Relaxed crystal structures

Sc2O3 (Pnma), relaxed in r2SCAN:
{"group": "Pnma", "cell": {"a": 8.218, "b": 3.044, "c": 8.274}, "sites": [["Sc", "4c", 0.0043, 0.25, 0.1863], ["Sc", "4c", 0.1866, 0.25, 0.5096], ["O", "4c", 0.1147, 0.25, 0.9399], ["O", "4c", 0.2739, 0.25, 0.1858], ["O", "4c", 0.4518, 0.25, 0.871]]}

In6Ti2O13 (R-3), relaxed in r2SCAN:
{"group": "R-3", "cell": {"a": 8.209, "c": 14.931}, "sites": [["Ti", "6c", 0, 0, 0.2743], ["In", "18f", 0.001, 0.2419, 0.9115], ["O", "3a", 0, 0, 0], ["O", "18f", 0.0215, 0.1967, 0.172], ["O", "18f", 0.099, 0.234, 0.6703]]}
